Relaxed surfaces of Ba4IrO6 (R-3c)

Miller indices refer to the conventional cell with roughly a = 10.2 Å, c = 12.9 Å. A slab's termination, or an adsorbate's site, needn't be the most stable one. Unless it was free, the lattice is the bulk crystal's, which may come from another functional.

A (11-20) slab (32 Ba, 8 Ir and 48 O atoms), relaxed in r2SCAN:
88
Lattice="7.3051 0 0 0.0128 10.3048 0 0 0 34.7957" pbc="T T F"
O 6.797 1.022 8.133
O 4.167 4.131 8.133
Ba 6.225 5.833 8.086
Ba 4.752 9.625 8.086
Ba 1.83 2.576 8.459
O 4.18 6.972 8.855
O 6.796 8.485 8.856
O 2.159 0.031 9.096
O 1.501 5.122 9.096
Ba 1.836 7.729 9.45
Ba 5.482 2.576 9.711
Ir 3.589 5.164 9.747
Ir 0.083 10.293 9.748
O 5.361 0.047 10.436
O 5.602 5.106 10.436
O 0.477 1.736 10.723
O 3.182 3.416 10.723
Ba 5.488 7.729 11.211
O 3.045 6.27 11.393
O 0.627 9.187 11.393
Ba 2.804 0.637 11.63
Ba 0.856 4.516 11.629
Ba 6.469 0.666 12.989
Ba 4.495 4.486 12.989
O 6.768 6.238 13.204
O 4.209 9.219 13.204
Ba 1.836 7.728 13.43
O 4.126 1.747 13.854
O 6.838 3.405 13.854
O 1.657 0.06 14.152
O 2.002 5.092 14.152
Ba 1.829 2.576 14.805
Ir 3.661 0.004 14.856
Ir 7.303 5.148 14.856
Ba 5.488 7.728 14.938
O 5.304 5.201 15.551
O 5.673 10.256 15.551
O 0.464 6.885 15.857
O 3.207 8.572 15.858
Ba 5.482 2.576 16.208
O 3.148 1.094 16.509
O 0.51 4.058 16.509
Ba 2.8 5.815 16.699
Ba 0.872 9.641 16.699
Ba 6.452 5.815 18.097
Ba 4.525 9.641 18.097
O 6.801 1.094 18.286
O 4.163 4.058 18.286
Ba 1.829 2.576 18.587
O 4.117 6.885 18.938
O 6.86 8.572 18.938
O 1.652 5.201 19.245
O 2.02 10.256 19.245
Ir 0.008 0.004 19.939
Ir 3.65 5.148 19.94
Ba 1.836 7.728 19.858
Ba 5.482 2.576 19.991
O 5.309 0.06 20.644
O 5.655 5.092 20.644
O 0.474 1.747 20.942
O 3.185 3.405 20.942
Ba 5.488 7.728 21.366
O 3.115 6.238 21.592
O 0.556 9.219 21.592
Ba 2.816 0.666 21.807
Ba 0.842 4.486 21.807
Ba 6.456 0.637 23.166
Ba 4.508 4.516 23.166
O 6.697 6.27 23.403
O 4.279 9.187 23.402
Ba 1.836 7.729 23.585
O 4.13 1.736 24.072
O 6.835 3.416 24.073
O 1.708 0.047 24.36
O 1.95 5.106 24.36
Ir 7.241 5.164 25.048
Ir 3.736 10.293 25.048
Ba 1.83 2.576 25.085
Ba 5.489 7.729 25.346
O 5.811 0.031 25.699
O 5.153 5.122 25.699
O 0.528 6.972 25.94
O 3.144 8.485 25.94
Ba 5.483 2.576 26.337
O 3.145 1.022 26.662
O 0.515 4.131 26.663
Ba 2.572 5.833 26.71
Ba 1.1 9.625 26.71

A (01-12) slab (16 Ba, 4 Ir and 24 O atoms), relaxed in r2SCAN with the first 16 atoms held:
44
Lattice="7.3051 0 0 0 10.1839 0 0 0 26.1048" pbc="T T F"
Ba 0.843 1.86 11.141
Ba 4.496 3.232 11.141
O 0.497 6.751 11.567
O 4.15 8.525 11.567
O 3.185 1 12.219
O 6.838 4.092 12.219
Ba 5.469 0.044 13.052
Ba 1.817 5.048 13.052
Ba 5.469 6.443 13.052
Ba 1.817 8.833 13.052
O 0.448 1 13.886
O 4.101 4.092 13.886
O 3.136 6.751 14.538
O 6.789 8.525 14.538
Ba 2.79 1.86 14.963
Ba 6.443 3.232 14.963
Ba 2.349 0.149 7.856
Ba 6.002 4.943 7.856
O 0.465 6.262 8.696
O 4.118 9.014 8.696
O 3.112 1.628 9.471
O 6.764 3.464 9.471
Ba 2.787 6.924 9.819
Ba 6.44 8.352 9.819
O 5.357 5.774 10.208
O 1.704 9.502 10.208
Ir 0.033 5.113 10.466
Ir 3.686 10.163 10.466
O 5.59 0.637 10.607
O 1.937 4.455 10.607
O 5.36 0.739 15.556
O 1.708 4.353 15.556
Ir 0.046 0.011 15.657
Ir 3.699 5.081 15.657
O 5.587 5.764 15.704
O 1.935 9.512 15.704
Ba 0.749 7.097 16.308
Ba 4.401 8.179 16.308
O 0.608 1.751 16.8
O 4.26 3.341 16.8
O 3.057 6.078 17.28
O 6.71 9.198 17.28
Ba 5.769 1.322 17.891
Ba 2.117 3.77 17.891

A (02-21) slab (48 Ba, 12 Ir and 72 O atoms), relaxed in r2SCAN:
132
Lattice="10.3048 0 0 -0.0182 17.8093 0 0 0 28.4848" pbc="T T F"
Ba 0.332 8.024 7.856
Ba 5.374 0.063 8.06
O 1.819 10.512 8.071
O 8.917 10.412 8.169
Ba 2.647 13.625 8.355
Ir 0.189 11.305 8.48
O 3.837 15.708 8.462
Ba 7.354 4.334 8.602
O 8.895 6.482 8.562
O 7.241 1.632 8.761
O 6.551 15.083 8.918
O 1.388 5.981 8.952
Ba 9.642 1.418 9.232
O 3.709 1.465 9.232
Ba 4.407 10.261 9.187
O 4.785 12.895 9.408
O 0.272 12.834 9.539
O 9.809 3.939 9.652
Ba 2.82 3.696 9.938
Ba 7.429 12.671 9.874
O 5.354 4.357 9.97
Ir 4.996 14.93 9.975
Ir 10.128 5.88 10.1
Ba 7.685 8.282 10.136
O 5.147 8.038 10.247
Ba 2.501 17.264 10.172
O 0.12 7.921 10.522
O 10.255 16.802 10.5
O 5.177 16.842 10.621
Ba 2.75 7.339 10.835
Ba 7.771 16.437 10.856
O 6.265 10.605 10.974
O 3.336 14.651 10.991
Ba 5.857 1.955 11.079
O 0.958 1.557 11.243
O 8.535 5.834 11.215
O 3.295 9.941 11.437
Ba 0.787 10.627 11.391
O 6.182 14.308 11.543
O 8.5 1.014 11.663
O 1.047 5.415 11.667
Ba 0.698 14.512 12.02
Ba 5.858 5.67 12.08
Ir 5.135 9.102 12.076
Ir 10.268 0.083 12.235
Ba 4.402 12.369 12.236
Ba 9.577 3.456 12.296
O 9.272 12.562 12.545
O 4.043 3.66 12.637
O 6.962 8.157 12.71
O 1.769 16.909 12.806
O 3.992 7.63 13.099
Ba 2.56 1.598 13.217
O 6.853 3.257 13.216
Ba 7.676 10.581 13.18
O 1.785 12.203 13.171
Ba 4.476 16.18 13.247
O 9.154 16.449 13.166
Ba 9.65 7.233 13.336
O 5.044 1.045 13.701
O 10.195 9.923 13.701
O 0.009 1.228 13.945
O 5.159 10.269 13.869
Ba 2.522 5.436 14.119
Ir 0.012 11.99 14.243
Ba 7.784 14.307 14.172
Ba 7.655 0.765 14.327
Ir 5.122 3.083 14.255
Ba 2.612 9.636 14.38
O 10.28 4.803 14.63
O 5.125 13.844 14.554
O 5.245 5.149 14.797
O 0.09 14.027 14.798
Ba 5.789 7.839 15.163
O 3.348 2.869 15.327
Ba 7.763 4.491 15.319
O 8.586 11.815 15.282
Ba 2.574 13.474 15.282
O 6.266 16.432 15.333
Ba 0.639 16.701 15.252
O 1.142 7.443 15.4
O 3.347 15.972 15.693
O 8.477 6.915 15.79
O 1.091 11.412 15.861
O 6.166 2.51 15.953
Ba 5.862 11.617 16.203
Ba 0.733 2.703 16.263
Ir 5.17 14.989 16.264
Ir -0.001 5.97 16.424
Ba 9.581 9.403 16.418
Ba 4.435 0.56 16.479
O 4.087 9.657 16.832
O 6.938 14.059 16.836
O 9.257 0.764 16.956
Ba 4.347 4.446 17.107
O 1.839 5.131 17.062
O 6.904 9.238 17.284
O 4.176 13.515 17.256
Ba 9.582 13.117 17.419
O 1.798 0.421 17.508
O 9.174 4.466 17.525
Ba 7.65 16.445 17.643
Ba 2.383 7.733 17.664
O 10.243 16.039 17.878
O 5.013 7.152 17.976
O 5.165 16.08 17.999
O 10.292 7.033 18.253
Ba 2.614 15.617 18.327
Ba 7.755 6.79 18.363
Ir 5.311 9.193 18.399
Ir 0.137 0.142 18.524
O 10.085 10.715 18.528
Ba 8.01 2.401 18.626
Ba 2.314 11.376 18.561
O 5.63 11.133 18.847
O 4.858 2.239 18.959
O 0.35 2.177 19.091
Ba 0.727 4.811 19.313
O 1.425 13.607 19.267
Ba 5.797 13.655 19.267
O 3.746 9.091 19.547
O 8.87 17.799 19.582
O 8.197 13.44 19.738
O 6.544 8.59 19.937
Ba 8.085 10.738 19.897
Ir 4.944 3.768 20.018
O 1.279 17.173 20.036
Ba 2.487 1.447 20.146
O 6.522 4.659 20.325
O 3.315 4.56 20.432
Ba 10.064 15.009 20.439
Ba 4.802 7.048 20.643

A (12-32) slab (32 Ba, 8 Ir and 48 O atoms), relaxed in r2SCAN:
88
Lattice="10.3048 0 0 -0.0091 12.533 0 0 0 27.6208" pbc="T T F"
Ba 2.652 12.008 7.316
O 3.782 1.495 8.21
O 4.743 11.148 8.22
Ba 5.542 3.294 8.326
O 6.666 0.795 8.366
Ba 7.108 10.69 8.372
O 0.98 10.782 8.495
O 5.95 8.172 8.933
Ba 0.889 8.453 9.021
O 3.317 7.323 9.163
Ir 5.021 0.271 9.398
Ir 4.995 6.477 9.484
O 6.827 5.313 9.656
O 4.025 4.738 9.963
Ba 9.498 4.449 10.089
Ba 2.617 2.386 10.31
O 0.018 1.896 10.4
Ba 4.278 9.659 10.366
O 3.362 12.261 10.409
Ba 7.844 1.174 10.636
O 5.317 1.907 10.64
O 6.26 11.582 10.618
Ba 7.705 7.568 10.651
O 9.313 9.62 10.855
O 10.181 6.77 10.996
Ba 0.782 11.689 10.954
O 1.757 9.012 11.327
O 5.281 6.861 11.431
Ba 2.517 6.276 11.617
O 0.99 4.035 11.951
Ba 5.842 4.226 12.016
O 8.453 3.38 12.106
Ir 10.287 8.511 12.248
Ir 10.259 2.31 12.405
O 1.755 1.22 12.652
Ba 4.51 0.276 12.833
O 9.166 0.652 12.839
Ba 7.763 10.711 12.952
O 8.527 7.989 13.144
O 5.162 10.044 13.258
O 0.083 10.23 13.465
Ba 9.544 5.441 13.639
O 1.034 7.439 13.651
Ba 2.597 9.567 13.689
Ba 2.524 3.325 13.953
O 4.086 5.454 13.99
Ba 5.88 7.452 14.002
O 5.037 2.662 14.176
O 10.263 2.848 14.383
O 6.898 4.903 14.497
Ba 7.662 2.182 14.689
Ba 0.619 0.083 14.809
O 6.259 12.241 14.802
O 3.364 11.673 14.989
Ir 5.166 10.583 15.236
Ir 5.138 4.382 15.393
O 6.972 9.513 15.536
Ba 9.583 8.667 15.625
O 4.13 8.858 15.69
Ba 2.603 6.616 16.024
O 10.143 6.032 16.21
O 3.363 3.881 16.315
O 5.243 6.122 16.645
Ba 4.338 1.204 16.687
O 6.112 3.272 16.786
O 9.165 1.31 17.022
Ba 7.719 5.325 16.99
O 10.108 10.985 17.001
Ba 7.58 11.718 17.005
O 1.757 0.631 17.232
O 5.102 10.997 17.242
Ba 0.842 3.234 17.275
Ba 2.502 10.506 17.332
Ba 5.926 8.443 17.552
O 1.095 8.155 17.678
O 8.598 7.579 17.986
Ir 0.108 0.089 18.243
Ir 0.125 6.415 18.157
O 1.802 5.569 18.479
Ba 4.231 4.439 18.62
O 9.474 4.72 18.708
O 4.139 2.111 19.147
Ba 8.317 2.204 19.268
Ba 9.882 9.598 19.316
O 8.759 12.098 19.275
O 0.377 1.745 19.42
O 1.338 11.398 19.432
Ba 2.467 0.884 20.326

A (11-23) slab (64 Ba, 16 Ir and 96 O atoms), relaxed in r2SCAN with the first 62 atoms held:
176
Lattice="14.4879 0 0 -0.1774 16.2303 0 0 0 28.8564" pbc="T T F"
Ba 5.455 0.885 12.387
Ba 12.699 0.885 12.387
O 3.026 13.404 12.726
O 10.27 13.404 12.726
O 6.84 5.077 12.885
O 14.084 5.077 12.885
O 1.622 10.872 12.924
O 8.866 10.872 12.924
O 0.521 7.898 13.137
O 7.765 7.898 13.137
Ir 3.563 11.468 13.188
Ir 10.807 11.468 13.188
O 6.605 15.039 13.24
O 13.849 15.039 13.24
O 0.463 1.629 13.492
O 7.707 1.629 13.492
O 5.504 12.065 13.453
O 12.748 12.065 13.453
O 4.1 9.532 13.65
O 11.344 9.532 13.65
Ba 1.849 5.822 13.99
Ba 9.092 5.822 13.99
O 4.102 4.582 14.42
O 11.346 4.582 14.42
Ba 5.448 7.087 14.444
Ba 12.692 7.087 14.444
Ba 0.78 13.051 14.436
Ba 8.024 13.051 14.436
O 1.838 15.684 14.64
O 9.082 15.684 14.64
Ir 0.073 0.119 14.819
Ir 7.316 0.119 14.819
Ba 2.817 2.138 14.754
Ba 10.061 2.138 14.754
Ba 4.395 14.331 14.884
Ba 11.639 14.331 14.884
O 5.374 0.785 14.997
O 12.618 0.785 14.997
Ba 6.432 3.418 15.201
Ba 13.676 3.418 15.201
Ba 1.764 9.382 15.193
Ba 9.008 9.382 15.193
O 3.11 11.887 15.217
O 10.354 11.887 15.217
Ba 5.363 10.647 15.648
Ba 12.607 10.647 15.648
O 3.112 6.936 15.987
O 10.356 6.936 15.987
O 6.748 14.839 16.145
O 13.992 14.839 16.145
O 1.708 4.403 16.184
O 8.951 4.403 16.184
O 0.606 1.43 16.397
O 7.85 1.43 16.397
Ir 3.649 5 16.449
Ir 10.892 5 16.449
O 6.691 8.571 16.5
O 13.935 8.571 16.5
O 5.59 5.597 16.713
O 12.833 5.597 16.713
O 0.371 11.391 16.752
O 7.615 11.391 16.752
O 6.319 11.28 7.576
O 13.563 11.28 7.576
O 4.311 1.191 7.959
O 11.555 1.191 7.959
Ba 5.159 3.532 8.11
Ba 12.403 3.532 8.11
O 1.582 12.366 8.228
O 8.826 12.366 8.228
Ba 3.862 10.973 8.308
Ba 11.106 10.973 8.308
Ba 2.771 15.256 8.323
Ba 10.015 15.256 8.323
Ir 6.953 12.812 8.395
Ir 14.197 12.813 8.395
O 5.15 13.525 8.574
O 12.394 13.525 8.574
Ba 6.499 0.136 8.866
Ba 13.743 0.136 8.865
Ba 5.828 7.656 8.879
Ba 13.072 7.656 8.879
O 3.537 8.402 8.851
O 10.782 8.402 8.852
Ba 1.981 6.257 9.002
Ba 9.225 6.257 9.002
O 3.141 3.733 9.396
O 10.385 3.733 9.396
O 1.686 0.991 9.597
O 8.93 0.991 9.597
O 0.327 14.239 9.675
O 7.571 14.239 9.675
O 6.725 5.411 9.772
O 13.969 5.411 9.772
Ir 3.655 1.68 9.926
Ir 10.899 1.68 9.926
O 5.692 2.33 10.213
O 12.936 2.33 10.213
O 0.509 8.216 10.3
O 7.753 8.216 10.3
O 4.036 15.906 10.428
O 11.28 15.906 10.428
Ba 1.7 12.274 10.862
Ba 8.944 12.274 10.862
Ba 0.953 3.291 10.995
Ba 8.197 3.291 10.995
O 4.007 11.15 11.057
O 11.251 11.15 11.057
Ba 5.25 13.596 11.294
Ba 12.494 13.596 11.294
O 2.04 5.936 11.413
O 9.284 5.936 11.413
Ir 0.025 6.623 11.529
Ir 7.269 6.623 11.529
Ba 2.862 8.624 11.48
Ba 10.106 8.624 11.48
Ba 4.575 4.616 11.613
Ba 11.819 4.616 11.613
O 5.337 7.317 11.551
O 12.581 7.316 11.551
O 3.178 2.115 11.96
O 10.422 2.115 11.96
Ba 6.358 9.793 12.036
Ba 13.602 9.793 12.036
Ba 1.701 15.932 11.987
Ba 8.945 15.932 11.987
O 4.223 3.111 16.938
O 11.467 3.111 16.938
Ba 1.616 15.638 17.289
Ba 8.86 15.638 17.289
Ba 5.474 0.639 17.721
Ba 12.718 0.639 17.721
Ba 0.774 6.517 17.688
Ba 8.018 6.517 17.688
O 3.891 14.318 17.776
O 11.135 14.318 17.776
Ba 4.42 7.895 18.112
Ba 11.664 7.895 18.112
Ir -0.097 9.827 18.059
Ir 7.147 9.827 18.059
O 1.911 9.11 18.16
O 9.155 9.11 18.16
O 5.173 10.522 18.154
O 12.417 10.522 18.154
Ba 2.653 11.756 18.201
Ba 9.897 11.756 18.201
O 3.301 5.405 18.288
O 10.545 5.405 18.288
Ba 1.768 2.998 18.508
Ba 9.012 2.998 18.508
Ba 6.29 12.932 18.832
Ba 13.534 12.932 18.832
Ba 5.476 3.96 19.312
Ba 12.72 3.96 19.312
O 6.683 8.32 19.318
O 13.927 8.32 19.318
O 6.981 1.719 19.419
O 14.225 1.719 19.419
O 0.324 4.821 19.423
O 7.568 4.821 19.423
O 1.501 14.186 19.418
O 8.745 14.186 19.418
O 3.09 0.306 19.529
O 10.334 0.306 19.529
O 0.471 10.972 19.615
O 7.715 10.972 19.615
Ir 3.502 14.697 19.643
Ir 10.746 14.697 19.643
O 5.41 15.22 19.897
O 12.654 15.22 19.897
O 3.889 12.995 20.256
O 11.133 12.995 20.256
Ba 1.222 9.008 20.658
Ba 8.466 9.008 20.657
Ba 0.269 16.123 20.772
Ba 7.513 16.123 20.772

A (01-12) slab (16 Ba, 4 Ir and 24 O atoms), relaxed in r2SCAN with the first 16 atoms held:
44
Lattice="7.3051 0 0 0 10.1839 0 0 0 26.1048" pbc="T T F"
Ba 0.83 1.86 11.141
Ba 4.483 3.232 11.141
O 0.484 6.751 11.567
O 4.137 8.525 11.567
O 3.172 1 12.219
O 6.825 4.092 12.219
Ba 5.456 0.044 13.052
Ba 1.804 5.048 13.052
Ba 5.456 6.443 13.052
Ba 1.804 8.833 13.052
O 0.435 1 13.886
O 4.088 4.092 13.886
O 3.123 6.751 14.538
O 6.776 8.525 14.538
Ba 2.777 1.86 14.963
Ba 6.43 3.232 14.963
Ba 5.933 5.214 7.834
Ba 5.12 1.251 8.181
O 0.444 6.311 8.721
O 4.23 9.186 8.801
O 6.575 3.48 9.35
O 3.144 1.624 9.452
Ba 2.762 7.107 9.739
Ba 6.551 8.38 9.945
O 5.333 5.828 10.217
Ir 7.293 5.118 10.447
O 5.63 0.752 10.535
O 1.65 9.468 10.452
Ir 3.611 10.17 10.486
O 1.863 4.458 10.571
O 5.397 0.633 15.534
O 1.63 4.34 15.569
Ir 3.65 5.106 15.619
O 5.611 5.808 15.653
Ir 7.273 10.158 15.658
O 1.928 9.447 15.888
Ba 0.709 6.896 16.16
Ba 4.499 8.17 16.365
O 4.116 3.468 16.652
O 0.686 1.611 16.755
O 3.031 6.09 17.303
O 6.817 8.965 17.384
Ba 2.139 3.84 17.924
Ba 1.328 10.062 18.27

A (10-11) slab (32 Ba, 8 Ir and 48 O atoms), relaxed in r2SCAN with the first 30 atoms held:
88
Lattice="10.1839 0 0 0 10.3048 0 0 0 29.6079" pbc="T T F"
Ba 6.952 4.465 12.702
Ba 1.86 9.618 12.702
O 1.659 4.04 13.047
O 6.751 9.192 13.047
O 6.092 1.72 13.093
O 1 6.873 13.093
Ir 0 5.13 13.552
Ir 5.092 10.282 13.552
O 9.184 3.386 14.011
O 4.092 8.539 14.011
O 3.433 1.067 14.057
O 8.525 6.219 14.057
Ba 8.324 0.641 14.403
Ba 3.232 5.794 14.403
O 5.794 5.069 15.205
O 0.702 10.221 15.205
Ba 1.351 2.551 15.378
Ba 5.136 2.551 15.378
Ba 0.044 7.704 15.378
Ba 6.443 7.704 15.378
O 5.794 0.034 15.552
O 0.702 5.186 15.552
Ba 8.324 4.461 16.354
Ba 3.232 9.613 16.354
O 9.184 1.716 16.746
O 3.433 4.035 16.7
O 4.092 6.868 16.746
O 8.525 9.188 16.7
Ir 5.092 5.125 17.205
Ir 0 10.277 17.205
Ba 5.256 2.713 7.873
Ba 0.164 7.865 7.873
O 6.093 5.144 8.037
O 1.001 10.296 8.037
Ba 1.296 2.697 8.295
Ba 6.388 7.85 8.295
O 5.493 0.176 8.458
O 0.401 5.328 8.458
O 3.498 3.892 9.25
O 8.59 9.044 9.25
Ba 8.369 4.487 9.268
Ba 3.277 9.64 9.268
O 9.311 1.817 9.44
O 4.219 6.97 9.44
Ir 0.059 0.001 9.818
Ir 5.151 5.154 9.818
O 6.094 3.337 10.219
O 1.002 8.489 10.219
O 1.719 1.157 10.435
O 6.811 6.31 10.435
Ba 6.982 0.675 10.562
Ba 1.89 5.827 10.562
Ba 3.792 2.542 11.637
O 9.468 5.025 11.595
Ba 8.884 7.694 11.637
O 4.376 10.177 11.595
O 4.426 5.145 11.744
O 9.518 10.297 11.744
Ba 10.171 2.52 11.806
Ba 5.079 7.673 11.806
O 1.687 1.011 17.681
O 6.082 3.382 17.663
O 6.779 6.163 17.681
O 0.99 8.535 17.663
Ba 6.943 0.693 17.966
Ba 1.851 5.845 17.966
O 9.552 5.043 18.718
O 4.46 10.196 18.718
Ba 0.115 2.54 19.042
Ba 5.207 7.692 19.042
Ba 3.698 2.635 19.135
Ba 8.79 7.788 19.135
O 9.44 0.089 19.249
O 4.348 5.241 19.249
Ba 6.844 4.361 20.005
Ba 1.752 9.513 20.006
O 1.598 4.278 20.191
O 6.69 9.43 20.191
O 5.912 1.786 20.43
O 0.82 6.938 20.43
Ir 4.857 0.008 20.7
Ir 9.949 5.16 20.7
O 8.996 3.374 21.047
O 3.904 8.526 21.047
O 3.335 0.944 21.237
O 8.427 6.097 21.237
Ba 7.959 0.857 21.454
Ba 2.867 6.009 21.454

A (21-31) slab (64 Ba, 16 Ir and 96 O atoms, net moment 1.1 μB), relaxed in r2SCAN with the first 62 atoms held:
176
Lattice="14.4879 0 0 0.1644 16.2188 0 0 0 28.9263" pbc="T T F"
O 1.798 14.375 12.229
O 9.042 14.375 12.229
Ba 5.438 0.819 12.418
Ba 12.681 0.819 12.418
O 5.296 3.427 12.582
O 12.54 3.427 12.582
Ba 5.438 6.137 12.733
Ba 12.682 6.137 12.733
O 3.121 7.67 12.858
O 10.365 7.67 12.858
Ir 7.237 3.285 13.219
Ir 14.481 3.285 13.219
Ba 6.485 13.375 13.173
Ba 13.729 13.375 13.173
Ba 0.911 9.413 13.266
Ba 8.155 9.413 13.266
O 4.274 15.118 13.58
O 11.518 15.118 13.58
Ba 1.793 0.432 13.706
Ba 9.037 0.432 13.706
O 1.935 3.143 13.857
O 9.178 3.143 13.857
Ba 1.794 5.75 14.021
Ba 9.037 5.75 14.021
O 5.598 8.413 14.209
O 12.842 8.413 14.209
O 3.264 10.125 14.425
O 10.508 10.125 14.425
O 6.701 1.762 14.501
O 13.945 1.762 14.501
Ba 2.856 12.974 14.468
Ba 10.1 12.974 14.468
O 6.784 4.667 14.762
O 14.028 4.667 14.762
Ir 3.655 8.16 14.851
Ir 10.899 8.16 14.851
O 0.526 11.654 14.939
O 7.77 11.654 14.939
Ba 4.454 3.347 15.233
Ba 11.698 3.347 15.233
O 0.609 14.559 15.2
O 7.853 14.559 15.2
O 4.046 6.196 15.276
O 11.29 6.196 15.276
O 1.712 7.908 15.492
O 8.956 7.908 15.492
Ba 5.516 10.571 15.68
Ba 12.76 10.571 15.68
O 5.375 13.178 15.845
O 12.619 13.178 15.845
Ba 5.517 15.889 15.996
Ba 12.761 15.889 15.996
O 3.036 1.203 16.121
O 10.28 1.203 16.121
Ba 6.399 6.908 16.435
Ba 13.643 6.908 16.435
Ba 0.825 2.946 16.529
Ba 8.069 2.946 16.529
Ir 7.316 13.036 16.482
Ir 14.56 13.036 16.482
O 4.189 8.651 16.843
O 11.433 8.651 16.843
Ba 12.972 7.793 7.662
Ba 5.333 7.961 7.858
Ba 9.837 9.459 8.232
O 12.9 5.441 8.414
O 5.651 5.457 8.515
O 10.633 6.909 8.541
O 3.343 6.731 8.595
O 7.659 8.405 8.632
Ba 4.386 0.463 8.721
Ba 11.596 0.484 8.729
O 6.638 0.989 8.689
O 0.442 8.463 8.712
O 13.833 1.015 8.793
Ir 3.847 4.927 8.81
Ir 11.078 5.034 8.757
O 7.76 11.18 8.781
O 0.248 11.263 8.845
O 4.304 3.077 9.114
O 11.496 3.194 9.061
O 2.041 4.492 9.238
O 9.279 4.602 9.183
O 12.364 9.88 9.251
O 5.278 10.006 9.416
Ba 6.867 3.399 9.49
Ba 5.46 12.586 9.521
Ba 14.1 3.437 9.565
Ba 12.621 12.59 9.576
O 3.338 14.302 9.605
O 10.497 14.32 9.584
Ir 7.187 9.804 10.025
Ir 14.376 9.817 10.009
Ba 1.006 15.899 10.143
Ba 8.231 15.904 10.122
Ba 8.671 6.812 10.385
Ba 1.563 6.967 10.352
Ba 1.879 12.295 10.502
Ba 9.114 12.353 10.636
O 9.158 9.652 10.66
O 1.739 9.744 10.786
O 5.779 14.853 10.901
O 12.958 14.871 10.906
O 3.212 0.427 11.197
O 10.441 0.457 11.182
O 6.653 8.368 11.248
O 13.857 8.361 11.24
Ba 2.805 3.11 11.33
Ba 10.034 3.128 11.311
O 6.834 11.226 11.466
O 13.989 11.249 11.47
Ir 3.776 14.652 11.565
Ir 10.995 14.672 11.566
O 7.739 1.886 11.743
O 0.502 1.868 11.759
O 7.772 4.784 11.934
Ba 11.682 9.737 11.907
Ba 4.392 9.764 11.892
O 4.11 12.678 11.91
O 0.511 4.779 11.951
O 11.326 12.689 11.952
Ba 1.904 10.137 16.999
Ba 9.136 10.102 17.008
O 2.088 12.9 17.135
O 9.304 12.871 17.139
Ba 1.816 15.502 17.266
Ba 9.098 15.483 17.31
O 5.521 1.898 17.554
O 12.769 1.948 17.569
O 10.438 3.648 17.749
Ba 10.114 6.54 17.74
Ba 2.903 6.554 17.723
O 3.222 3.661 17.771
O 6.717 11.508 17.808
O 13.949 11.507 17.816
Ir 10.751 1.673 18.103
O 0.428 5.027 18.088
O 7.69 5.169 18.063
O 6.84 14.43 18.083
O 14.098 14.422 18.108
Ir 3.536 1.638 18.179
Ba 4.521 12.997 18.331
Ba 11.76 13.051 18.304
O 11.367 15.851 18.367
O 7.948 8.043 18.522
O 0.653 8.14 18.552
O 8.658 1.493 18.717
O 4.037 15.731 18.725
O 1.467 1.399 18.995
O 5.475 6.641 18.973
O 12.716 6.782 18.962
Ba 5.409 4.081 19.167
Ba 12.613 4.187 19.185
Ba 5.615 9.339 19.304
Ba 12.798 9.461 19.325
Ba 6.301 0.446 19.407
O 3.173 10.83 19.403
O 10.4 10.819 19.389
Ba 13.207 0.419 19.531
Ba 0.994 12.393 19.64
Ir 7.393 6.393 19.683
Ir 0.139 6.615 19.664
Ba 8.265 12.35 19.68
O 11.283 2.083 20.004
Ba 1.9 3.969 20.087
O 4.124 2.022 20.221
Ba 9.152 3.661 20.194
O 9.313 6.254 20.228
O 2.093 6.505 20.214
Ba 2.706 0.254 20.743
Ba 9.194 8.912 20.751
O 7.341 10.422 20.755
O 14.581 10.5 20.773
O 14.225 5.245 20.884
Ba 1.995 9.052 20.872
O 6.952 5.092 20.961
